Relaxed surfaces of Y2Pt4Ga3 (Cmce)

Miller indices refer to the conventional cell with roughly a = 5.6 Å, b = 15.3 Å, c = 7.6 Å. A slab's termination, or an adsorbate's site, needn't be the most stable one. Unless it was free, the lattice is the bulk crystal's, which may come from another functional.

A (021) slab (24 Ga, 32 Pt and 16 Y atoms), relaxed in r2SCAN:
72
Lattice="11.0788 0 0 2.8034 10.7876 0 0 0 26.0223" pbc="T T F"
Ga 11.056 0.003 8.079
Pt 2.234 0.904 8.526
Pt 4.308 8.903 8.52
Pt 2.923 3.63 8.579
Ga 8.406 4.96 8.635
Pt 3.577 6.185 8.578
Pt 5.172 1.505 8.724
Ga 7.666 2.365 8.657
Pt 6.636 6.93 8.723
Ga 9.172 7.756 8.653
Ga 9.796 10.339 8.668
Y 11.179 2.995 9.14
Y 12.507 8.115 9.143
Pt 9.185 0.51 9.623
Y 5.535 4.328 9.719
Y 6.963 9.693 9.707
Pt 10.551 5.879 9.779
Ga 4.696 7.405 10.428
Ga 3.276 2.036 10.45
Pt 8.289 3.595 10.907
Y 2.377 5.131 10.993
Pt 9.681 9.003 10.951
Y 3.832 10.528 10.984
Y 6.486 1.193 11.304
Y 7.904 6.578 11.308
Ga 9.893 1.746 11.795
Ga 12.001 9.853 11.792
Ga 10.594 4.41 11.88
Ga 11.306 7.154 11.878
Pt 2.634 7.968 12.12
Pt 1.234 2.54 12.175
Pt 3.566 0.507 12.385
Pt 4.266 3.221 12.381
Pt 4.969 5.889 12.357
Pt 5.681 8.608 12.361
Ga 6.556 4.05 13.002
Ga 7.942 9.456 13.021
Pt 8.13 2.211 13.637
Pt 10.233 10.285 13.642
Pt 8.818 4.898 13.662
Pt 9.529 7.617 13.665
Pt 10.461 0.178 13.847
Pt 11.865 5.538 13.902
Ga 3.193 6.352 14.144
Ga 3.905 9.096 14.142
Ga 1.802 0.972 14.228
Ga 2.498 3.654 14.231
Y 5.209 1.526 14.718
Y 6.594 6.928 14.714
Y 10.667 2.979 15.038
Y 12.122 8.375 15.029
Pt 4.818 4.504 15.071
Pt 6.209 9.911 15.115
Ga 8.419 0.683 15.572
Ga 9.803 6.102 15.594
Pt 3.948 7.627 16.243
Y 7.536 3.814 16.316
Y 8.963 9.179 16.304
Pt 2.511 2.209 16.4
Y 1.992 5.391 16.88
Y 3.32 10.511 16.882
Pt 6.524 1.214 17.298
Pt 7.863 6.576 17.299
Ga 4.03 0.353 17.365
Ga 4.703 3.167 17.354
Ga 5.326 5.751 17.37
Pt 10.922 7.321 17.445
Ga 6.093 8.547 17.387
Pt 11.576 9.876 17.443
Pt 9.461 1.815 17.497
Pt 10.191 4.603 17.502
Ga 11.718 2.716 17.943

A (021) slab with H added as an adsorbate (24 Ga, 1 H, 32 Pt and 16 Y atoms), relaxed in r2SCAN with the first 49 atoms held:
73
Lattice="11.0788 0 0 2.8034 10.7876 0 0 0 26.0223" pbc="T T F"
Ga 11.056 0.003 6.829
Pt 2.234 0.904 7.276
Pt 2.923 3.63 7.329
Pt 3.577 6.185 7.328
Pt 4.308 8.903 7.27
Ga 7.666 2.365 7.407
Ga 8.406 4.96 7.385
Ga 9.172 7.756 7.403
Ga 9.796 10.339 7.418
Pt 5.172 1.505 7.474
Pt 6.636 6.93 7.473
Y 11.179 2.995 7.89
Y 12.507 8.115 7.893
Pt 9.185 0.51 8.373
Y 5.535 4.328 8.469
Pt 10.551 5.879 8.529
Y 6.963 9.693 8.457
Ga 3.276 2.036 9.2
Ga 4.696 7.405 9.178
Pt 8.289 3.595 9.657
Y 2.377 5.131 9.743
Pt 9.681 9.003 9.701
Y 3.832 10.528 9.734
Y 6.486 1.193 10.054
Y 7.904 6.578 10.058
Ga 9.893 1.746 10.545
Ga 12.001 9.853 10.542
Ga 10.594 4.41 10.63
Ga 11.306 7.154 10.628
Pt 1.234 2.54 10.925
Pt 2.634 7.968 10.87
Pt 3.566 0.507 11.135
Pt 4.266 3.221 11.131
Pt 4.969 5.889 11.107
Pt 5.681 8.608 11.111
Ga 6.556 4.05 11.752
Ga 7.942 9.456 11.771
Pt 8.13 2.211 12.387
Pt 8.818 4.898 12.412
Pt 9.529 7.617 12.415
Pt 10.233 10.285 12.392
Pt 10.461 0.178 12.597
Pt 11.865 5.538 12.652
Ga 3.193 6.352 12.894
Ga 3.905 9.096 12.892
Ga 1.802 0.972 12.978
Ga 2.498 3.654 12.981
Y 5.209 1.526 13.468
Y 6.594 6.928 13.464
Y 10.675 2.975 13.77
Pt 4.811 4.507 13.828
Y 12.123 8.375 13.822
Pt 6.206 9.908 13.864
Ga 8.435 0.688 14.302
Ga 9.815 6.089 14.323
Pt 3.954 7.624 14.995
Pt 2.527 2.215 15.149
Y 7.536 3.811 15.057
Y 8.952 9.182 15.064
Y 2.037 5.338 15.629
Y 3.385 10.537 15.632
Pt 6.544 1.187 16.048
Pt 7.895 6.582 16.049
Ga 4.036 0.352 16.117
Ga 4.731 3.149 16.108
Ga 5.353 5.752 16.124
Ga 6.105 8.537 16.139
Pt 9.462 1.826 16.231
Pt 10.187 4.593 16.235
Pt 10.87 7.256 16.267
Pt 11.566 9.954 16.264
Ga 11.718 2.717 16.695
H 12.013 8.402 16.909

A (021) slab with H added as an adsorbate (24 Ga, 1 H, 32 Pt and 16 Y atoms), relaxed in r2SCAN with the first 49 atoms held:
73
Lattice="11.0788 0 0 2.8034 10.7876 0 0 0 26.0223" pbc="T T F"
Ga 11.056 0.003 6.829
Pt 2.234 0.904 7.276
Pt 2.923 3.63 7.329
Pt 3.577 6.185 7.328
Pt 4.308 8.903 7.27
Ga 7.666 2.365 7.407
Ga 8.406 4.96 7.385
Ga 9.172 7.756 7.403
Ga 9.796 10.339 7.418
Pt 5.172 1.505 7.474
Pt 6.636 6.93 7.473
Y 11.179 2.995 7.89
Y 12.507 8.115 7.893
Pt 9.185 0.51 8.373
Y 5.535 4.328 8.469
Pt 10.551 5.879 8.529
Y 6.963 9.693 8.457
Ga 3.276 2.036 9.2
Ga 4.696 7.405 9.178
Pt 8.289 3.595 9.657
Y 2.377 5.131 9.743
Pt 9.681 9.003 9.701
Y 3.832 10.528 9.734
Y 6.486 1.193 10.054
Y 7.904 6.578 10.058
Ga 9.893 1.746 10.545
Ga 12.001 9.853 10.542
Ga 10.594 4.41 10.63
Ga 11.306 7.154 10.628
Pt 1.234 2.54 10.925
Pt 2.634 7.968 10.87
Pt 3.566 0.507 11.135
Pt 4.266 3.221 11.131
Pt 4.969 5.889 11.107
Pt 5.681 8.608 11.111
Ga 6.556 4.05 11.752
Ga 7.942 9.456 11.771
Pt 8.13 2.211 12.387
Pt 8.818 4.898 12.412
Pt 9.529 7.617 12.415
Pt 10.233 10.285 12.392
Pt 10.461 0.178 12.597
Pt 11.865 5.538 12.652
Ga 3.193 6.352 12.894
Ga 3.905 9.096 12.892
Ga 1.802 0.972 12.978
Ga 2.498 3.654 12.981
Y 5.209 1.526 13.468
Y 6.594 6.928 13.464
Y 10.665 2.978 13.771
Pt 4.808 4.498 13.837
Y 12.128 8.373 13.78
Pt 6.214 9.925 13.828
Ga 8.421 0.676 14.321
Ga 9.825 6.097 14.352
Pt 3.946 7.635 14.99
Pt 2.518 2.194 15.135
Y 7.523 3.791 15.096
Y 8.97 9.166 15.06
Y 1.994 5.362 15.616
Y 3.351 10.513 15.633
Pt 6.515 1.203 16.044
Ga 4.008 0.325 16.101
Ga 4.688 3.142 16.121
Ga 5.288 5.746 16.127
Pt 7.786 6.554 16.138
Ga 6.133 8.548 16.081
Pt 9.469 1.796 16.24
Pt 10.935 7.323 16.19
Pt 11.596 9.869 16.185
Pt 10.163 4.595 16.3
Ga 11.718 2.735 16.648
H 8.456 5.08 16.86

A (021) slab with O2H added as an adsorbate (24 Ga, 1 H, 2 O, 32 Pt and 16 Y atoms), relaxed in r2SCAN with the first 49 atoms held:
75
Lattice="11.0788 0 0 2.8034 10.7876 0 0 0 26.0223" pbc="T T F"
Ga 11.056 0.003 6.829
Pt 2.234 0.904 7.276
Pt 2.923 3.63 7.329
Pt 3.577 6.185 7.328
Pt 4.308 8.903 7.27
Ga 7.666 2.365 7.407
Ga 8.406 4.96 7.385
Ga 9.172 7.756 7.403
Ga 9.796 10.339 7.418
Pt 5.172 1.505 7.474
Pt 6.636 6.93 7.473
Y 11.179 2.995 7.89
Y 12.507 8.115 7.893
Pt 9.185 0.51 8.373
Y 5.535 4.328 8.469
Pt 10.551 5.879 8.529
Y 6.963 9.693 8.457
Ga 3.276 2.036 9.2
Ga 4.696 7.405 9.178
Pt 8.289 3.595 9.657
Y 2.377 5.131 9.743
Pt 9.681 9.003 9.701
Y 3.832 10.528 9.734
Y 6.486 1.193 10.054
Y 7.904 6.578 10.058
Ga 9.893 1.746 10.545
Ga 12.001 9.853 10.542
Ga 10.594 4.41 10.63
Ga 11.306 7.154 10.628
Pt 1.234 2.54 10.925
Pt 2.634 7.968 10.87
Pt 3.566 0.507 11.135
Pt 4.266 3.221 11.131
Pt 4.969 5.889 11.107
Pt 5.681 8.608 11.111
Ga 6.556 4.05 11.752
Ga 7.942 9.456 11.771
Pt 8.13 2.211 12.387
Pt 8.818 4.898 12.412
Pt 9.529 7.617 12.415
Pt 10.233 10.285 12.392
Pt 10.461 0.178 12.597
Pt 11.865 5.538 12.652
Ga 3.193 6.352 12.894
Ga 3.905 9.096 12.892
Ga 1.802 0.972 12.978
Ga 2.498 3.654 12.981
Y 5.209 1.526 13.468
Y 6.594 6.928 13.464
Y 10.689 2.981 13.802
Pt 4.814 4.504 13.83
Y 12.126 8.373 13.798
Pt 6.214 9.914 13.857
Ga 8.449 0.681 14.325
Ga 9.846 6.1 14.322
Y 7.519 3.793 15.04
Pt 3.97 7.638 14.997
Y 8.961 9.19 15.029
Pt 2.513 2.147 15.115
Y 3.328 10.531 15.642
Y 2.048 5.433 15.85
Pt 6.54 1.199 16.048
Pt 7.871 6.562 16.042
Ga 4.039 0.347 16.13
Ga 4.7 3.137 16.091
Ga 5.368 5.752 16.118
Ga 6.11 8.548 16.127
Pt 10.038 4.563 16.214
Pt 10.804 7.358 16.202
Pt 11.59 9.876 16.202
Pt 9.486 1.817 16.276
Ga 11.766 2.757 16.708
O 1.979 4.063 17.61
H 11.643 5.3 18.234
O 1.535 5.406 18.174

A (021) slab with O2H added as an adsorbate (24 Ga, 1 H, 2 O, 32 Pt and 16 Y atoms), relaxed in r2SCAN with the first 49 atoms held:
75
Lattice="11.0788 0 0 2.8034 10.7876 0 0 0 26.0223" pbc="T T F"
Ga 11.056 0.003 6.829
Pt 2.234 0.904 7.276
Pt 2.923 3.63 7.329
Pt 3.577 6.185 7.328
Pt 4.308 8.903 7.27
Ga 7.666 2.365 7.407
Ga 8.406 4.96 7.385
Ga 9.172 7.756 7.403
Ga 9.796 10.339 7.418
Pt 5.172 1.505 7.474
Pt 6.636 6.93 7.473
Y 11.179 2.995 7.89
Y 12.507 8.115 7.893
Pt 9.185 0.51 8.373
Y 5.535 4.328 8.469
Pt 10.551 5.879 8.529
Y 6.963 9.693 8.457
Ga 3.276 2.036 9.2
Ga 4.696 7.405 9.178
Pt 8.289 3.595 9.657
Y 2.377 5.131 9.743
Pt 9.681 9.003 9.701
Y 3.832 10.528 9.734
Y 6.486 1.193 10.054
Y 7.904 6.578 10.058
Ga 9.893 1.746 10.545
Ga 12.001 9.853 10.542
Ga 10.594 4.41 10.63
Ga 11.306 7.154 10.628
Pt 1.234 2.54 10.925
Pt 2.634 7.968 10.87
Pt 3.566 0.507 11.135
Pt 4.266 3.221 11.131
Pt 4.969 5.889 11.107
Pt 5.681 8.608 11.111
Ga 6.556 4.05 11.752
Ga 7.942 9.456 11.771
Pt 8.13 2.211 12.387
Pt 8.818 4.898 12.412
Pt 9.529 7.617 12.415
Pt 10.233 10.285 12.392
Pt 10.461 0.178 12.597
Pt 11.865 5.538 12.652
Ga 3.193 6.352 12.894
Ga 3.905 9.096 12.892
Ga 1.802 0.972 12.978
Ga 2.498 3.654 12.981
Y 5.209 1.526 13.468
Y 6.594 6.928 13.464
Y 10.692 2.972 13.817
Y 12.134 8.347 13.856
Pt 6.214 9.92 13.852
Pt 4.771 4.534 13.973
Ga 8.475 0.676 14.314
Ga 9.894 6.073 14.318
Y 7.57 3.794 14.999
Pt 3.961 7.721 14.988
Y 8.963 9.197 15.008
Pt 2.459 2.078 15.127
Y 3.292 10.565 15.648
Y 2.202 5.264 15.933
Ga 4.652 2.965 16.015
Ga 5.419 5.965 16.042
Pt 6.567 1.218 16.061
Pt 7.895 6.581 16.078
Ga 6.119 8.596 16.142
Ga 4.019 0.302 16.159
Pt 9.95 4.592 16.249
Pt 10.715 7.38 16.227
Pt 11.531 9.899 16.219
Pt 9.473 1.85 16.287
Ga 11.777 2.712 16.816
O 4.289 4.67 17.182
O 1.196 4.353 17.478
H 4.263 4.641 18.147

A (021) slab with O2H added as an adsorbate (24 Ga, 1 H, 2 O, 32 Pt and 16 Y atoms), relaxed in r2SCAN with the first 49 atoms held:
75
Lattice="11.0788 0 0 2.8034 10.7876 0 0 0 26.0223" pbc="T T F"
Ga 11.056 0.003 6.829
Pt 2.234 0.904 7.276
Pt 2.923 3.63 7.329
Pt 3.577 6.185 7.328
Pt 4.308 8.903 7.27
Ga 7.666 2.365 7.407
Ga 8.406 4.96 7.385
Ga 9.172 7.756 7.403
Ga 9.796 10.339 7.418
Pt 5.172 1.505 7.474
Pt 6.636 6.93 7.473
Y 11.179 2.995 7.89
Y 12.507 8.115 7.893
Pt 9.185 0.51 8.373
Y 5.535 4.328 8.469
Pt 10.551 5.879 8.529
Y 6.963 9.693 8.457
Ga 3.276 2.036 9.2
Ga 4.696 7.405 9.178
Pt 8.289 3.595 9.657
Y 2.377 5.131 9.743
Pt 9.681 9.003 9.701
Y 3.832 10.528 9.734
Y 6.486 1.193 10.054
Y 7.904 6.578 10.058
Ga 9.893 1.746 10.545
Ga 12.001 9.853 10.542
Ga 10.594 4.41 10.63
Ga 11.306 7.154 10.628
Pt 1.234 2.54 10.925
Pt 2.634 7.968 10.87
Pt 3.566 0.507 11.135
Pt 4.266 3.221 11.131
Pt 4.969 5.889 11.107
Pt 5.681 8.608 11.111
Ga 6.556 4.05 11.752
Ga 7.942 9.456 11.771
Pt 8.13 2.211 12.387
Pt 8.818 4.898 12.412
Pt 9.529 7.617 12.415
Pt 10.233 10.285 12.392
Pt 10.461 0.178 12.597
Pt 11.865 5.538 12.652
Ga 3.193 6.352 12.894
Ga 3.905 9.096 12.892
Ga 1.802 0.972 12.978
Ga 2.498 3.654 12.981
Y 5.209 1.526 13.468
Y 6.594 6.928 13.464
Y 10.686 2.964 13.812
Pt 4.811 4.5 13.824
Y 12.126 8.381 13.794
Pt 6.204 9.91 13.885
Ga 8.451 0.672 14.305
Ga 9.834 6.092 14.34
Y 7.542 3.814 15.042
Pt 3.981 7.608 14.99
Y 8.958 9.18 15.047
Pt 2.522 2.244 15.134
Y 2.013 5.399 15.64
Y 3.342 10.455 15.838
Pt 6.527 1.231 16.046
Pt 7.903 6.553 16.047
Ga 4.029 0.376 16.11
Ga 4.707 3.162 16.114
Ga 5.352 5.737 16.124
Ga 6.142 8.504 16.138
Pt 9.397 1.895 16.213
Pt 10.924 7.326 16.203
Pt 11.488 9.903 16.196
Pt 10.204 4.622 16.29
Ga 11.742 2.734 16.703
O 0.848 0.134 17.893
O 0.917 1.482 18.432
H 11.22 1.489 19.016
